Relaxed structures: BiClTe on InSe

In the stack, the two sheets are strained by up to about 3% to share a cell.

The stack (Bi12Cl12In26Se26Te12), relaxed in r2SCAN+rVV10:
88
Lattice="14.5899 0 0 7.295 12.6352 0 0 0 26.3111" pbc="T T F"
Se 8.419 0.325 7.015
Se 4.49 1.296 7.016
Se 15.152 2.27 7.016
Se 11.224 3.241 7.016
Se 7.296 4.212 7.018
Se 3.367 5.182 7.014
Se 14.029 6.157 7.013
Se 10.1 7.128 7.014
Se 6.171 8.098 7.015
Se 16.833 9.07 7.014
Se 12.909 10.043 7.014
Se 8.979 11.014 7.016
Se 19.637 11.987 7.016
In -0.001 0.001 8.267
In 10.662 0.975 8.272
In 6.734 1.943 8.272
In 2.808 2.914 8.271
In 13.47 3.89 8.271
In 9.541 4.861 8.272
In 5.61 5.831 8.271
In 16.272 6.802 8.272
In 12.346 7.777 8.271
In 8.415 8.746 8.269
In 19.076 9.719 8.27
In 15.153 10.691 8.271
In 11.224 11.661 8.269
In 14.586 0.002 11.05
In 10.656 0.975 11.064
In 6.739 1.946 11.069
In 2.806 2.92 11.062
In 13.461 3.896 11.063
In 9.538 4.861 11.068
In 5.611 5.824 11.066
In 16.273 6.802 11.067
In 12.35 7.776 11.064
In 8.42 8.741 11.054
In 19.074 9.709 11.058
In 15.154 10.692 11.066
In 11.234 11.668 11.055
Se 8.418 0.321 12.338
Se 4.483 1.306 12.323
Se 15.137 2.268 12.31
Se 11.219 3.235 12.332
Se 7.298 4.213 12.34
Se 3.362 5.182 12.336
Se 14.027 6.158 12.339
Se 10.11 7.137 12.327
Se 6.184 8.094 12.315
Se 16.837 9.065 12.335
Se 12.909 10.053 12.328
Se 8.982 11.022 12.292
Se 19.638 11.972 12.306
Te 5.178 0.16 15.903
Te 12.471 0.183 15.917
Te 1.54 2.274 15.913
Te 8.822 2.279 15.891
Te 5.175 4.38 15.893
Te 12.474 4.384 15.896
Te 8.811 6.483 15.9
Te 16.118 6.49 15.891
Te 5.162 8.601 15.908
Te 12.464 8.584 15.898
Te 8.817 10.693 15.929
Te 16.112 10.705 15.894
Bi 0.31 0.173 17.7
Bi 7.607 0.171 17.685
Bi 3.962 2.277 17.69
Bi 11.248 2.28 17.689
Bi 7.604 4.38 17.685
Bi 14.9 4.385 17.683
Bi 3.956 6.485 17.683
Bi 11.252 6.486 17.684
Bi 7.603 8.587 17.696
Bi 14.9 8.593 17.679
Bi 11.258 10.698 17.693
Bi 18.543 10.7 17.69
Cl 2.746 0.168 19.333
Cl 10.036 0.175 19.334
Cl 6.391 2.275 19.336
Cl 13.684 2.28 19.333
Cl 2.745 4.38 19.334
Cl 10.034 4.382 19.337
Cl 6.385 6.484 19.334
Cl 13.684 6.487 19.329
Cl 10.032 8.59 19.333
Cl 17.328 8.595 19.331
Cl 6.387 10.7 19.336
Cl 13.686 10.697 19.334
